Relaxed surfaces of Ba2Ge3Si (Pnma)

Miller indices refer to the conventional cell with roughly a = 9.0 Å, b = 6.8 Å, c = 11.6 Å. A slab's termination, or an adsorbate's site, needn't be the most stable one. Unless it was free, the lattice is the bulk crystal's, which may come from another functional.

A (210) slab (24 Ba, 36 Ge and 12 Si atoms), relaxed in r2SCAN+rVV10:
72
Lattice="11.6246 0 0 0 16.3066 0 0 0 27.4882" pbc="T T F"
Ge 1.926 4.574 7.921
Ge 3.886 12.727 7.921
Si 11.446 5.506 8.631
Si 5.991 13.659 8.631
Ba 1.995 1.393 8.957
Ba 3.817 9.546 8.957
Ge 1.883 6.724 9.263
Ge 3.929 14.878 9.263
Ge 10.377 0.654 9.601
Ge 7.06 8.807 9.601
Ba 4.664 4.872 9.853
Ba 1.149 13.025 9.853
Ge 1.258 4.532 10.443
Ge 4.554 12.686 10.443
Ba 10.53 8.084 10.54
Ba 6.907 16.237 10.54
Ge 7.507 6.614 10.73
Ge 9.93 14.768 10.73
Ba 9.596 3.863 10.939
Ba 7.841 12.016 10.939
Si 5.458 7.835 11.3
Si 0.354 15.988 11.3
Ge 4.144 1.979 11.524
Ge 1.668 10.132 11.524
Ge 9.918 0.615 12.126
Ge 7.518 8.769 12.126
Si 6.341 2.913 12.255
Si 11.096 11.066 12.255
Ba 2.355 6.815 12.689
Ba 3.457 14.968 12.689
Ge 4.278 3.993 13.089
Ge 1.534 12.146 13.089
Ba 1.211 2.265 13.474
Ba 4.602 10.418 13.474
Ge 10.769 6.468 13.594
Ge 6.667 14.622 13.594
Ge 4.957 1.685 13.895
Ge 0.855 9.838 13.895
Ba 7.023 5.889 14.014
Ba 10.414 14.042 14.014
Ge 10.091 4.16 14.399
Ge 7.346 12.314 14.399
Ba 8.168 1.338 14.799
Ba 9.269 9.492 14.799
Si 0.528 5.241 15.233
Si 5.284 13.394 15.233
Ge 4.106 7.538 15.362
Ge 1.706 15.691 15.362
Ge 9.957 6.175 15.964
Ge 7.48 14.328 15.964
Si 11.27 0.319 16.188
Si 6.167 8.472 16.188
Ba 3.784 4.29 16.549
Ba 2.028 12.443 16.549
Ge 1.695 1.539 16.758
Ge 4.118 9.692 16.758
Ba 4.718 0.07 16.948
Ba 1.094 8.223 16.948
Ge 7.071 3.621 17.045
Ge 10.366 11.774 17.045
Ba 10.476 3.282 17.636
Ba 6.961 11.435 17.636
Ge 4.565 7.5 17.887
Ge 1.248 15.653 17.887
Ge 7.695 1.429 18.225
Ge 9.741 9.582 18.225
Ba 7.807 6.761 18.531
Ba 9.629 14.914 18.531
Si 5.634 2.647 18.857
Si 0.179 10.801 18.857
Ge 7.739 3.58 19.568
Ge 9.698 11.733 19.568

A (111) slab (24 Ba, 36 Ge and 12 Si atoms), relaxed in r2SCAN+rVV10:
72
Lattice="11.3094 0 0 4.0675 12.8291 0 0 0 30.5201" pbc="T T F"
Ge 12.906 6.557 8.284
Ba 4.906 6.047 8.44
Ba 14.257 9.94 8.402
Ge 9.234 0.466 9.032
Ge 4.481 12.751 9.026
Ba 1.906 3.021 9.067
Si 4.455 0.89 9.944
Ge 5.202 3.199 9.865
Ge 5.711 8.862 9.889
Ba 8.555 3.727 10.07
Ge 11.326 5.744 10.09
Si 12.159 8.026 10.129
Si 7.298 7.003 10.419
Ge 8.113 9.29 10.366
Ge 2.472 6.211 10.707
Ba 10.783 11.342 10.676
Si 10.797 1.388 10.768
Ge 14.29 11.897 10.963
Ge 6.086 1.661 11.669
Ge 3.688 2.412 11.764
Ba 6.317 11.926 11.774
Ge 6.526 8.457 12.25
Ba 3.142 8.931 12.606
Ba 5.514 5.184 12.823
Ba 9.85 7.64 12.766
Ba 12.221 3.866 13.025
Ge 8.833 4.291 13.318
Ba 9.139 0.789 13.767
Ge 11.693 10.445 13.896
Ge 9.261 11.158 13.958
Ge 1.144 0.95 14.778
Si 4.494 11.436 14.827
Ge 12.871 6.593 14.862
Ba 4.53 1.498 14.962
Si 8.125 5.768 15.142
Ge 7.31 3.448 15.152
Si 3.185 4.765 15.379
Ge 3.999 7.085 15.368
Ba 6.779 9.035 15.559
Ge 9.748 3.94 15.658
Ge 10.165 9.583 15.742
Si 10.883 11.926 15.694
Ge 10.926 0.088 16.624
Ge 6.116 12.204 16.562
Ba 13.48 9.744 16.753
Ge 2.476 6.242 17.202
Ba 10.397 6.667 17.495
Ba 5.796 5.349 17.697
Ba 1.459 2.893 17.754
Ba 8.168 1.602 17.914
Ge 4.783 2.076 18.27
Ba 9.06 11.436 18.746
Ge 7.622 8.121 18.756
Ge 5.223 8.872 18.851
Ge 12.397 11.466 19.557
Ge 8.838 4.322 19.813
Si 11.822 9.145 19.752
Ba 4.594 12.02 19.845
Si 4.011 3.53 20.102
Ge 3.197 1.243 20.154
Si 10.46 2.507 20.391
Ge 11.293 4.789 20.43
Ba 2.755 6.806 20.45
Ge 5.598 1.671 20.632
Si 6.854 9.643 20.576
Ge 6.107 7.334 20.656
Ba 9.404 7.512 21.453
Ge 13.385 10.067 21.488
Ge 10.896 10.611 21.494
Ba 8.362 0.594 22.118
Ba 6.403 4.486 22.08
Ge 9.713 3.976 22.236

A (001) slab (8 Ba, 12 Ge and 4 Si atoms), relaxed in r2SCAN+rVV10:
24
Lattice="6.7824 0 0 0 9.05 0 0 0 26.1256" pbc="T T F"
Ba 5.087 8.789 8.065
Ge 0.43 6.265 8.376
Ge 2.961 6.265 8.376
Ge 1.696 8.388 9.025
Ba 1.696 3.29 9.228
Si 5.087 2.646 9.731
Si 1.696 6.411 10.519
Ge 5.087 0.653 11.247
Ba 5.087 5.93 11.238
Ge 3.828 2.769 11.849
Ge 6.345 2.769 11.849
Ba 1.696 0.122 12.389
Ba 1.696 4.647 13.737
Ge 3.828 7.294 14.277
Ge 6.345 7.294 14.277
Ba 5.087 1.405 14.888
Ge 5.087 5.178 14.878
Si 1.696 1.886 15.607
Si 5.087 7.171 16.395
Ba 1.696 7.815 16.897
Ge 1.696 3.863 17.101
Ge 0.43 1.74 17.75
Ge 2.961 1.74 17.75
Ba 5.087 4.264 18.06

A (102) slab (24 Ba, 36 Ge and 12 Si atoms), relaxed in r2SCAN+rVV10:
72
Lattice="6.7824 0 0 0 21.5114 0 0 0 30.1473" pbc="T T F"
Ba 1.696 4.501 8.219
Si 1.696 7.828 8.354
Ba 1.696 11.152 8.506
Ge 5.087 17.2 8.78
Ba 1.696 20.354 8.831
Si 5.087 19.671 8.911
Ge 5.087 11.245 9.537
Ge 0.402 1.807 9.702
Ge 2.989 1.807 9.702
Ba 1.696 15.925 9.769
Ge 0.404 6.704 10.142
Ge 2.987 6.704 10.142
Ge 3.829 13.363 10.133
Ge 6.345 13.363 10.133
Ge 1.696 8.78 10.675
Ge 3.841 18.437 10.677
Ge 6.333 18.437 10.677
Ba 5.087 4.223 10.951
Si 1.696 0.72 11.511
Ge 1.696 3.175 11.452
Ba 5.087 8.737 11.831
Si 5.087 12.132 11.874
Ba 5.087 21.445 11.896
Ba 5.087 15.645 12.42
Ba 1.696 12.102 12.728
Si 1.696 15.617 13.226
Ba 1.696 19.03 13.257
Ba 1.696 6.289 13.387
Si 5.087 5.655 13.89
Ge 5.087 3.148 14.034
Ge 0.425 9.313 14.452
Ge 2.966 9.313 14.452
Ge 5.087 18.848 14.61
Ba 1.696 2.063 14.664
Ge 0.429 14.427 14.965
Ge 2.962 14.427 14.965
Ge 3.82 20.981 15.182
Ge 6.353 20.981 15.182
Ba 5.087 11.834 15.484
Ge 1.696 16.56 15.537
Ge 3.816 4.583 15.695
Ge 6.357 4.583 15.695
Ge 1.696 10.749 16.114
Si 1.696 8.242 16.257
Ba 5.087 7.608 16.761
Ba 5.087 16.378 16.89
Si 5.087 19.791 16.921
Ba 5.087 1.794 17.42
Ba 1.696 19.763 17.727
Si 1.696 1.764 18.273
Ba 1.696 5.16 18.316
Ba 1.696 13.963 18.251
Si 5.087 13.177 18.636
Ge 5.087 10.722 18.696
Ba 1.696 9.674 19.196
Ge 5.087 5.116 19.473
Ge 0.45 16.971 19.47
Ge 2.941 16.971 19.47
Ge 0.437 0.534 20.014
Ge 2.954 0.534 20.014
Ge 3.795 7.193 20.005
Ge 6.379 7.193 20.005
Ge 3.793 12.089 20.445
Ge 6.381 12.089 20.445
Ba 5.087 19.483 20.378
Ge 1.696 2.652 20.611
Si 1.696 15.737 21.236
Ba 5.087 15.054 21.316
Ge 1.696 18.209 21.367
Ba 5.087 2.744 21.642
Si 5.087 6.068 21.793
Ba 5.087 9.395 21.928

A (212) slab (32 Ba, 48 Ge and 16 Si atoms), relaxed in r2SCAN+rVV10:
96
Lattice="14.732 0 0 5.5595 15.3297 0 0 0 31.1031" pbc="T T F"
Ge 1.727 3.032 8.246
Si 14.013 2.891 8.601
Ge 0.641 0.976 9.241
Si 9.989 13.579 9.578
Ba 2.675 5.861 9.865
Ge 7.169 9.319 9.946
Ge 11.674 11.966 10.146
Ba 13.054 5.521 10.249
Ba 6.877 13.018 10.342
Ge 15.48 3.165 10.604
Ge 5.266 7.856 10.563
Ba 3.604 1.353 10.661
Ge 15.84 8.924 10.915
Ge 10.429 3.612 11.226
Ba 7.321 5.3 11.313
Ba 10.202 9.171 11.283
Ge 11.59 14.195 11.347
Ge 5.412 10.13 11.624
Ba 13.112 1.188 11.654
Ba 8.425 0.908 11.814
Si 13.596 8.492 11.788
Ge 9.769 12.538 11.865
Si 7.001 8.392 12.286
Ge 10.477 5.877 12.442
Ge 15.357 6.853 12.403
Si 4.188 4.341 12.523
Ba 17.488 11.645 12.86
Ge 5.944 2.661 12.995
Ge 1.586 0.184 13.136
Si 12.047 4.093 13.05
Ba 12.817 11.581 13.309
Ge 15.317 9.128 13.433
Ge 5.28 13.834 13.524
Ba 3.855 7.659 13.591
Ge 9.673 3.77 13.663
Ba 15.704 3.826 13.731
Ge 16.124 14.891 13.948
Ge 5.841 4.839 14.286
Ba 7.325 11.059 14.406
Ba 10.225 14.876 14.371
Ge 4.07 3.037 14.641
Ge 10.402 9.523 14.706
Si 13.745 14.644 14.704
Ge 14.45 0.736 14.766
Ba 12.901 6.984 14.82
Ba 8.45 6.845 15.109
Ge 15.362 12.872 15.278
Si 6.931 14.33 15.303
Si 4.187 10.327 15.8
Ge 10.489 11.786 15.826
Ba 11.842 2.483 15.994
Ba 7.39 2.344 16.283
Ge 5.841 8.592 16.337
Si 12.106 10.014 16.399
Ge 15.449 15.135 16.397
Ge 16.221 6.292 16.462
Ba 15.626 9.781 16.733
Ba 18.526 13.599 16.697
Ge 14.451 4.489 16.817
Ge 9.727 9.766 17.155
Ba 4.587 5.502 17.372
Ge 10.618 5.558 17.44
Ba 1.704 1.669 17.512
Ge 5.839 10.824 17.579
Ge 4.975 0.2 17.67
Ba 13.034 13.077 17.795
Ge 3.974 9.144 17.967
Si 8.244 5.235 18.053
Ge 14.347 6.667 18.108
Ba 8.363 13.012 18.243
Si 16.103 4.987 18.58
Ge 4.935 2.476 18.7
Ge 9.815 3.452 18.661
Si 13.29 0.936 18.817
Ge 16.082 12.119 19.238
Si 6.695 0.836 19.315
Ba 11.867 8.42 19.289
Ba 7.18 8.14 19.449
Ge 5.707 14.528 19.479
Ba 10.089 0.157 19.82
Ba 12.971 4.028 19.79
Ge 14.261 10.463 19.756
Ge 9.863 5.716 19.877
Ge 4.452 0.404 20.189
Ba 16.688 7.975 20.443
Ge 15.025 1.472 20.54
Ge 4.812 6.163 20.499
Ba 4.242 11.639 20.761
Ba 7.237 3.807 20.854
Ge 14.177 12.692 20.957
Ge 13.123 0.009 21.157
Ba 2.884 3.467 21.238
Si 15.862 11.079 21.525
Ge 4.919 8.352 21.862
Si 6.279 6.437 22.502
Ge 3.833 6.296 22.858

A (312) slab (40 Ba, 60 Ge and 20 Si atoms), relaxed in r2SCAN+rVV10:
120
Lattice="16.2183 0 0 -2.6592 17.6653 0 0 0 29.9749" pbc="T T F"
Ge 12.631 15.53 8.091
Ge 4.658 12.068 8.429
Si -1.344 14.845 8.912
Ba 2.008 13.939 9.014
Ge 6.908 12.908 9.233
Ba 10.225 13.426 9.309
Ge -2.051 17.114 9.35
Ge 6.386 0.956 9.493
Si 14.425 3.453 9.538
Ge 13.337 5.562 9.917
Ge 5.949 10.76 10.128
Ba 6.012 15.968 10.088
Ba 5.151 4.147 10.277
Ge 10.454 10.015 10.28
Ba 13.78 0.234 10.364
Ba 14.243 12.037 10.477
Ge 13.059 15.122 10.578
Ge 2.237 6.026 10.685
Ge 2.734 16.602 10.657
Ba 9.31 2.546 10.765
Si 4.95 12.946 10.765
Ba 1.093 2.601 10.919
Ge 12.368 3.45 10.91
Si 4.419 1.106 11.002
Ba -0.766 7.594 11.496
Ba 7.499 8.176 11.586
Si 12.444 9.494 11.597
Ge 4.323 6.97 11.756
Si 9.039 15.429 11.831
Ge 14.531 4.3 11.896
Ge 0.969 12.912 11.994
Ge 6.661 0.657 12.05
Ge 11.327 11.674 12.073
Ba -0.448 16.213 12.195
Ge 8.033 17.65 12.217
Ba 3.463 10.356 12.36
Ba 7.84 12.25 12.516
Ge 7.465 4.577 12.643
Ge 3.206 4.881 12.787
Ba 11.769 6.302 12.849
Ge 10.311 9.525 12.817
Ge -0.036 10.744 12.92
Si 2.207 7.077 12.965
Ge 7.014 15.556 13.235
Ge 15.493 0.505 13.307
Ba 3.67 14.705 13.374
Si -0.993 12.957 13.485
Ba 11.958 14.6 13.573
Si 9.519 3.862 13.821
Ba 12.699 2.26 14.043
Ge 9.235 16.467 14.093
Ge 1.463 1.379 14.229
Ba 4.681 2.24 14.241
Ge 8.598 6.115 14.28
Si 6.256 9.829 14.383
Ge 1.219 12.345 14.455
Ge 14.445 7.26 14.849
Ba 13.098 10.555 14.816
Ge 5.22 12.026 14.809
Ba 0.482 4.672 14.915
Ge 7.446 4.01 15.126
Ba 5.191 6.598 15.06
Ba 8.793 0.716 15.159
Ge -2.206 16.909 15.166
Ge 1.795 16.591 15.52
Si 15.635 1.441 15.592
Ge 13.293 5.155 15.695
Ba 0.992 9.03 15.734
Ge 4.21 9.891 15.746
Ba 9.192 9.01 15.932
Ge 9.997 12.468 15.882
Si 12.372 7.409 16.154
Ba 7.273 14.335 16.401
Si 4.006 15.978 16.49
Ba -0.657 14.231 16.601
Ge 6.398 10.765 16.668
Ge 12.218 13.379 16.74
Si 3.466 4.193 17.01
Ge 5.709 0.527 17.055
Ba 10.122 4.968 17.126
Ge 11.58 1.745 17.158
Ge 2.467 6.389 17.188
Ge 14.426 6.693 17.332
Ba 11.392 16.686 17.458
Ba 2.21 0.914 17.615
Ge 11.199 11.285 17.758
Ba 3.462 12.723 17.78
Ge -0.988 10.613 17.925
Ge 7.904 17.262 17.902
Ge 2.045 16.024 17.981
Ge 7.36 6.97 18.078
Si 10.193 13.507 18.144
Ge 1.35 4.3 18.218
Si 9.447 1.776 18.378
Ba 14.392 3.094 18.389
Ba 6.439 3.676 18.479
Si 1.253 10.164 18.973
Ge 9.523 7.82 19.065
Ba 4.579 8.669 19.056
Ba 12.581 8.724 19.21
Si -1.937 15.99 19.21
Ge 3.435 5.244 19.29
Ge 0.279 12.333 19.318
Ge 6.173 13.813 19.397
Ba 4.989 16.898 19.498
Ba 8.111 11.036 19.611
Ge 11.437 1.255 19.694
Ba 0.521 7.123 19.698
Ge 15.942 0.51 19.847
Ba 13.22 12.967 19.887
Ge 8.554 5.708 20.058
Si 7.466 7.817 20.437
Ge -0.713 10.314 20.482
Ge 5.065 11.821 20.625
Ba 9.007 15.509 20.666
Ge 12.324 16.027 20.742
Ba 1.005 14.996 20.961
Si 4.358 14.091 21.063
Ge -1.645 16.868 21.546
Ge 6.601 13.405 21.884

A (112) slab (24 Ba, 36 Ge and 12 Si atoms), relaxed in r2SCAN+rVV10:
72
Lattice="11.3094 0 0 -3.1745 15.9046 0 0 0 27.8494" pbc="T T F"
Ge 5.671 0.505 8.039
Si 4.362 14.839 8.067
Ge 4.422 4.737 8.408
Ge 8.064 1.224 8.679
Ge 2.131 5.66 8.664
Ba 5.86 7.6 9.243
Ba -0.536 3.194 9.4
Si 8.528 5.547 9.585
Ba 8.92 10.809 9.568
Ba 2.695 12.613 9.606
Ge 5.698 11.145 9.72
Ge 2.809 3.522 9.904
Ge 9.241 7.756 10.266
Ge 3.511 15.715 10.286
Ba 3.356 0.362 10.541
Ba 6.609 14.69 10.454
Ba 6.258 3.272 10.711
Si 3.663 5.661 10.663
Ba 1.302 8.005 10.771
Ge 4.105 9.866 11.233
Ge 10.122 5.721 11.488
Si 0.211 11.265 11.518
Ge -1.423 13.215 11.56
Ge 7.71 6.391 11.765
Ge 6.523 10.118 11.943
Si 4.99 12.069 11.907
Ge 0.416 1.097 12.152
Ge 9.301 1.79 12.43
Ge 0.915 13.419 12.485
Ba 1.902 4.153 13.164
Si 4.445 1.75 13.511
Ba 4.957 7.244 13.457
Ba 3.639 15.22 13.461
Ba 9.55 8.596 13.647
Ge -0.779 11.94 13.664
Ge 6.998 15.648 13.682
Ge 5.204 3.96 14.168
Ge 1.672 7.669 14.185
Ba 2.653 11.012 14.202
Si -0.378 1.954 14.338
Ba 8.564 4.389 14.388
Ba 7.246 12.365 14.393
Ba -1.009 15.455 14.686
Ge 6.076 1.914 15.42
Ge -0.022 6.19 15.365
Ge 3.651 2.607 15.697
Si 7.213 7.539 15.943
Ge 5.68 9.491 15.906
Ge 4.493 13.218 16.084
Ge 2.316 6.394 16.289
Si 0.682 8.344 16.332
Ge 2.081 13.888 16.361
Ge 8.097 9.743 16.617
Ba 9.118 0.432 17.139
Ba -0.409 11.603 17.079
Si -2.77 13.947 17.187
Ba 0.712 3.342 17.309
Ba 5.593 4.919 17.396
Ge 8.691 3.894 17.563
Ge 2.961 11.853 17.584
Ge 1.258 0.182 17.946
Ge 6.504 8.464 18.13
Ba 9.507 6.996 18.243
Ba 3.282 8.799 18.282
Si 3.674 14.062 18.264
Ba 4.603 0.51 18.449
Ba 6.342 12.009 18.606
Ge 7.313 2.481 19.17
Ge -1.238 13.949 19.186
Ge 7.78 14.872 19.442
Ge 9.706 3.199 19.81
Si 7.841 4.77 19.782

A (112) slab (40 Ba, 60 Ge and 20 Si atoms), relaxed in r2SCAN+rVV10:
120
Lattice="11.3094 0 0 -3.1745 15.9046 0 0 0 35.7831" pbc="T T F"
Ge 5.689 0.453 8.065
Si 4.374 14.778 8.111
Ge 4.433 4.727 8.334
Ge 2.107 5.562 8.588
Ge 8.086 1.171 8.686
Ba 5.879 7.601 9.222
Ba -0.524 3.164 9.383
Si 8.528 5.529 9.519
Ba 8.915 10.829 9.638
Ba 2.671 12.607 9.699
Ge 2.86 3.472 9.85
Ge 5.701 11.19 9.786
Ge 9.236 7.74 10.214
Ge 3.536 15.695 10.32
Ba 6.621 14.655 10.492
Ba 3.373 0.327 10.555
Si 3.647 5.652 10.577
Ba 1.294 8.036 10.564
Ba 6.267 3.265 10.666
Ge 4.101 9.861 11.257
Ge 10.136 5.705 11.421
Si 0.17 11.257 11.641
Ge 7.726 6.357 11.718
Ge -1.437 13.226 11.656
Ge 6.516 10.112 11.985
Si 4.97 12.05 11.993
Ge 0.427 1.081 12.18
Ge 9.305 1.771 12.493
Ge 0.908 13.414 12.572
Ba 1.921 4.176 13.087
Ba 4.948 7.22 13.384
Si 4.524 1.726 13.47
Ba 3.649 15.168 13.492
Ba 9.576 8.619 13.595
Ge 7.036 15.627 13.717
Ge 1.563 7.64 13.822
Ge -0.791 11.979 13.792
Ge 5.24 3.961 14.122
Ba 2.621 10.956 14.319
Si -0.337 1.955 14.363
Ba 8.612 4.448 14.403
Ba 7.211 12.319 14.498
Ba -0.992 15.462 14.75
Ge 0.05 6.258 15.303
Ge 6.127 1.937 15.379
Ge 3.693 2.599 15.618
Ge 2.484 6.595 15.936
Si 7.254 7.464 15.871
Ge 5.616 9.344 15.932
Si 0.842 8.475 16.016
Ge 4.455 13.267 16.245
Ge 2.012 13.932 16.499
Ge 8.052 9.684 16.564
Ba 9.159 0.476 17.008
Ba 0.921 3.566 17.256
Ba -0.483 11.437 17.35
Si -2.738 13.953 17.399
Ba 5.542 4.938 17.483
Ge 8.833 3.889 17.718
Ge 2.921 11.895 17.727
Ge 1.147 0.305 18.057
Ge 6.544 8.312 18.065
Ba 9.835 7.262 18.3
Ba 4.551 0.764 18.433
Si 3.631 14.152 18.384
Ba 3.146 8.634 18.527
Ba 6.218 11.724 18.775
Ge 7.325 2.516 19.219
Ge -1.119 14.173 19.284
Ge 7.748 14.838 19.538
Si 3.225 3.725 19.767
Ge 1.584 5.605 19.847
Ge 9.761 2.856 19.851
Si 8.123 4.736 19.912
Ge 0.374 9.602 20.165
Ge 9.249 10.264 20.404
Ge 4.017 5.943 20.481
Ba 1.885 12.643 21.033
Ba 4.992 15.786 21.285
Ba 6.765 7.752 21.38
Si 4.404 10.245 21.42
Ba 1.446 1.244 21.465
Ge -1.172 8.239 21.661
Ge 4.858 0.222 21.991
Ge 2.504 4.56 21.961
Ge 5.166 12.478 22.066
Ba 5.801 3.581 22.188
Si -0.457 10.475 22.313
Ba 8.553 12.937 22.291
Ba -0.881 4.98 22.399
Ba 2.146 8.024 22.696
Ge -0.015 14.691 23.211
Ge 6.072 10.43 23.291
Ge 3.641 11.12 23.603
Si 10.407 0.15 23.79
Ge 8.861 2.089 23.798
Si 3.898 0.943 24.143
Ge 7.651 5.843 24.065
Ge 2.33 14.879 24.128
Ge 5.241 6.496 24.362
Ge -0.033 2.34 24.526
Ba 9.11 8.936 25.117
Ba 2.773 4.165 25.219
Si 0.42 6.548 25.206
Ba 0.694 11.873 25.228
Ba 5.582 13.45 25.291
Ge 8.667 12.41 25.464
Ge 6.141 4.46 25.569
Ge 1.207 8.728 25.933
Ge 9.676 1.01 25.997
Ba 6.462 1.372 26.146
Ba -1.778 15.498 26.084
Si 6.849 6.671 26.264
Ba 4.591 9.036 26.4
Ba 9.498 4.599 26.561
Ge 7.291 11.029 27.097
Ge 1.961 6.639 27.195
Ge -0.365 7.473 27.449
Ge -1.622 11.748 27.718
Si 7.829 13.327 27.672

A (114) slab (32 Ba, 48 Ge and 16 Si atoms), relaxed in r2SCAN+rVV10 with the first 36 atoms held:
96
Lattice="11.3094 0 0 4.9605 24.6259 0 0 0 27.1355" pbc="T T F"
Ge 3.682 2.576 11.55
Ba 9.596 8.956 11.544
Ge 9.702 13.629 11.463
Si 5.38 22.288 11.793
Ba 9.149 0.083 12.221
Ge 12.141 13.73 12.17
Ge 11.371 6.111 12.403
Ba 14.363 19.758 12.353
Si 11.783 22.18 12.78
Ba 2.607 10.886 13.03
Ge 8.52 17.265 13.024
Ge 2.5 6.212 13.11
Ge 10.622 11.943 13.127
Ge 6.095 24.205 13.155
Si 7.269 7.088 13.339
Ba 0.916 2.941 13.464
Ba 3.598 15.121 13.535
Ge 6.081 17.798 13.5
Ge 7.014 21.885 13.636
Ba 9.498 24.562 13.6
Ba 7.219 12.116 13.671
Si 12.175 7.969 13.796
Ge 8.823 3.114 14.008
Ge 5.635 8.845 14.025
Ge 7.001 15.478 13.981
Ba 5.528 4.171 14.106
Ge 4.575 22.417 14.112
Si 12.622 17.503 14.355
Ge 8.074 8.945 14.732
Ba 10.042 19.925 14.783
Ba 10.295 14.973 14.915
Ge 7.303 1.327 14.965
Si 7.716 17.395 15.342
Ba 9.849 6.101 15.591
Ge 4.453 12.481 15.586
Ge 9.742 1.427 15.672
Ge 0.464 2.1 7.871
Ge 9.383 2.618 8.334
Si 4.245 16.53 8.323
Ba 6.906 0.283 8.553
Ba 15.201 21.492 8.787
Ge 10.291 0.262 8.852
Ge 5.774 12.463 8.905
Ge 13.924 18.269 8.852
Si 4.489 2.438 9.199
Ba 14.024 13.613 9.221
Ba 1.852 4.634 9.745
Ge 5.067 18.418 9.675
Ba 2.165 0.094 9.942
Ge 4.142 10.761 9.876
Si 10.922 2.183 10.25
Ge 12.535 22.076 10.439
Ge 5.163 4.386 10.503
Ba 6.672 15.327 10.477
Ge 6.614 10.841 10.588
Si 11.29 11.905 10.725
Ge 3.493 16.748 10.71
Ge 10.112 22.562 10.938
Ba 4.924 7.771 11.015
Ge 6.08 2.092 11.115
Ba 8.583 4.461 11.071
Ba 7.643 19.894 11.125
Ba 11.469 16.887 11.183
Si 4.998 12.579 11.314
Ge 12.865 7.919 11.396
Ge 11.068 20.26 11.38
Ge 6.579 7.138 15.74
Si 3.137 2.478 15.822
Ge 13.336 19.423 15.756
Ge 13.364 12.965 16.021
Ba 5.453 19.788 16.01
Ba 12.936 22.796 15.952
Ba 3.211 7.286 16.121
Ba 10.862 10.596 16.064
Ge 14.292 17.12 16.198
Si 8.154 3.152 16.411
Ge 9.602 22.935 16.425
Ge 1.521 4.215 16.547
Ge 2.972 10.67 16.633
Ge 11.869 17.607 16.697
Ba 6.424 24.355 16.659
Si 8.522 12.874 16.886
Ba 5.97 14.963 17.194
Ge 3.993 4.295 17.26
Ba 6.283 10.422 17.391
Ge 8.028 21.265 17.461
Ba 5.421 1.444 17.915
Si 3.646 12.619 17.936
Ge 2.361 2.593 18.23
Ge 9.153 14.794 18.283
Ba 9.204 18.19 18.349
Ge 10.481 21.414 18.284
Ba 12.538 14.773 18.582
Ge 10.061 12.438 18.802
Si 8.85 23.153 18.813
Ge 7.671 12.957 19.265

A (121) slab (32 Ba, 48 Ge and 16 Si atoms), relaxed in r2SCAN+rVV10:
96
Lattice="14.732 0 0 -3.6131 15.8107 0 0 0 29.5643" pbc="T T F"
Ge 14.337 0.7 8.163
Ba 12.677 3.5 8.297
Ba 8.357 3.781 8.376
Ge 1.268 2.548 8.639
Ge 5.938 14.743 8.938
Ge 10.46 6.299 9.043
Ge 10.319 1.293 9.067
Ba 4.438 1.546 9.423
Si 7.93 0.71 9.5
Si 1.365 0.313 9.788
Ge 5.765 4.5 10.082
Ba 7.265 7.564 10.231
Ba 8.999 14.759 10.427
Ge -0.343 1.879 10.519
Si 4.112 6.17 10.688
Si 12.097 5.65 10.778
Ba 0.915 5.155 11.113
Ge 5.387 10.241 11.084
Ba 3.921 13.25 11.083
Ge 9.582 0.189 11.238
Ge 9.71 5.008 11.169
Ge 10.535 7.432 11.302
Ba -0.832 13.279 11.292
Ge 7.221 11.863 11.675
Ge 3.986 3.946 11.807
Ge 0.515 8.472 11.866
Ge 1.321 10.833 12.088
Ge 1.4 15.599 12.161
Ba 11.736 2.641 12.415
Ge 5.817 5.546 12.402
Ba 7.356 2.421 12.517
Si -1.081 10.203 12.479
Ba 10.236 10.576 12.495
Si 7.051 9.658 12.843
Ba 1.722 1.143 13.108
Ge 11.247 13.763 13.105
Ba 3.706 8.315 13.258
Ge 5.409 11.322 13.426
Si 9.661 15.474 13.797
Ba 12.95 7.066 13.919
Si 2.989 15.015 13.914
Ge -0.325 3.846 14.172
Ba 8.468 6.735 14.179
Ge 0.57 9.614 14.187
Ba 6.488 14.449 14.227
Ge 0.592 14.397 14.265
Ge 4.978 0.985 14.405
Ge 1.558 5.481 14.63
Ge 9.561 13.239 14.934
Ge 9.754 1.924 15.159
Ba 4.631 4.271 15.337
Ge 10.527 4.324 15.3
Ge 10.548 9.106 15.377
Ba 2.651 11.985 15.385
Ge -3.288 14.875 15.392
Ba -1.831 11.655 15.646
Si 8.13 3.705 15.65
Si 1.458 3.247 15.767
Ge 5.71 7.398 16.139
Ba 7.413 10.405 16.306
Ba 13.01 1.767 16.457
Ge -0.128 4.957 16.459
Si 4.068 9.063 16.722
Ba 7.376 0.489 17.048
Ba 2.996 0.269 17.149
Ba 0.883 8.144 17.069
Si 12.2 8.517 17.085
Ge 5.302 13.174 17.163
Ge 9.719 3.122 17.403
Ge 9.798 7.887 17.476
Ge 10.604 10.248 17.699
Ge 7.133 14.774 17.757
Ge 3.898 6.857 17.89
Ge 5.15 2.72 18.326
Ba 11.951 5.442 18.272
Ge 0.584 11.289 18.262
Ge 1.409 13.712 18.396
Ba 7.198 5.47 18.481
Ge 5.732 8.479 18.48
Ba 10.204 13.565 18.452
Si -0.978 13.07 18.786
Si 7.007 12.551 18.876
Ge 0.343 1.031 19.046
Ba 2.12 3.962 19.138
Ba 3.854 11.156 19.333
Ge 5.354 14.22 19.482
Si 13.367 2.596 19.776
Ba 10.294 1.364 20.141
Si 6.802 2.199 20.064
Ge 4.413 1.616 20.497
Ge 0.659 12.421 20.522
Ge 5.181 3.977 20.626
Ge 13.464 0.361 20.925
Ba 2.762 14.939 21.188
Ba -1.559 15.221 21.267
Ge 0.396 2.209 21.401
